Relaxed crystal structures

Cs3SbO3 (P213), relaxed in r2SCAN+rVV10:
{"group": "P2_13", "cell": {"a": 9.078}, "sites": [["Cs", "4a", 0.2264, 0.2264, 0.2264], ["Cs", "4a", 0.48, 0.48, 0.48], ["Cs", "4a", 0.7221, 0.7221, 0.7221], ["Sb", "4a", -0.0045, -0.0045, -0.0045], ["O", "12b", 0.2063, -0.0405, 0.9943]]}

Cs3AsO3 (P213), relaxed in r2SCAN+rVV10:
{"group": "P2_13", "cell": {"a": 8.906}, "sites": [["Cs", "4a", 0.2304, 0.2304, 0.2304], ["Cs", "4a", 0.4816, 0.4816, 0.4816], ["Cs", "4a", 0.7272, 0.7272, 0.7272], ["As", "4a", 1.0023, 1.0023, 1.0023], ["O", "12b", 0.1972, 0.9672, 0.9942]]}

Cs3TaO4 (P213), relaxed in r2SCAN+rVV10:
{"group": "P2_13", "cell": {"a": 9.194}, "sites": [["Cs", "4a", 0.241, 0.241, 0.241], ["Cs", "4a", 0.4746, 0.4746, 0.4746], ["Cs", "4a", 0.7203, 0.7203, 0.7203], ["Ta", "4a", 0.013, 0.013, 0.013], ["O", "4a", 0.8974, 0.8974, 0.8974], ["O", "12b", 0.2078, 0.9624, 0.992]]}

CsTaO3 (Fd-3m), relaxed in r2SCAN+rVV10:
{"group": "Fd-3m", "origin": 2, "cell": {"a": 10.819}, "sites": [["Cs", "16d", 0.5, 0.5, 0.5], ["Ta", "16c", 0, 0, 0], ["O", "48f", 0.3056, 0.125, 0.125]]}

CsNbO3 (Fd-3m), relaxed in r2SCAN+rVV10:
{"group": "Fd-3m", "origin": 2, "cell": {"a": 10.837}, "sites": [["Cs", "16d", 0.5, 0.5, 0.5], ["Nb", "16c", 0, 0, 0], ["O", "48f", 0.3053, 0.125, 0.125]]}

CsBiO3 (Fd-3m), relaxed in r2SCAN+rVV10:
{"group": "Fd-3m", "origin": 2, "cell": {"a": 11.297}, "sites": [["Cs", "16d", 0.5, 0.5, 0.5], ["Bi", "16c", 0, 0, 0], ["O", "48f", 0.3161, 0.125, 0.125]]}

Cs2NaAsO3 (P213), relaxed in r2SCAN+rVV10:
{"group": "P2_13", "cell": {"a": 8.782}, "sites": [["Cs", "4a", 0.2496, 0.2496, 0.2496], ["Na", "4a", 0.5491, 0.5491, 0.5491], ["Cs", "4a", 0.7549, 0.7549, 0.7549], ["As", "4a", 0.0191, 0.0191, 0.0191], ["O", "12b", 0.2164, 0.9869, 0.006]]}

CsTaO3 (C2/m), relaxed in r2SCAN+rVV10:
{"group": "C2/m", "cell": {"a": 9.59, "b": 8.576, "c": 8.542, "beta": 95.89}, "sites": [["Cs", "4g", 0, 0.2225, 0], ["Cs", "4i", 0.3266, 0, 0.2479], ["Ta", "4h", 0, 0.1896, 0.5], ["Ta", "4i", 0.2621, 0, 0.6852], ["O", "4i", 0.1221, 0, 0.4517], ["O", "4i", 0.3354, 0, 0.8899], ["O", "8j", 0.114, 0.339, 0.4035], ["O", "8j", 0.1202, 0.1646, 0.7025]]}

CsTaO3 (P21/c), relaxed in r2SCAN+rVV10:
{"group": "P2_1/c", "cell": {"a": 5.104, "b": 15.928, "c": 9.157, "beta": 93.37}, "sites": [["Cs", "4e", 0.0937, 0.2426, 0.2016], ["Cs", "4e", 0.3848, 0.6071, 0.0151], ["Ta", "4e", 0.0276, 0.5021, 0.314], ["Ta", "4e", 0.4614, 0.6042, 0.5554], ["O", "4e", 0.1101, 0.0452, 0.3542], ["O", "4e", 0.1656, 0.6081, 0.6744], ["O", "4e", 0.2494, 0.5998, 0.3698], ["O", "4e", 0.2492, 0.0358, 0.0406], ["O", "4e", 0.3268, 0.0638, 0.7643], ["O", "4e", 0.4402, 0.2124, 0.9527]]}
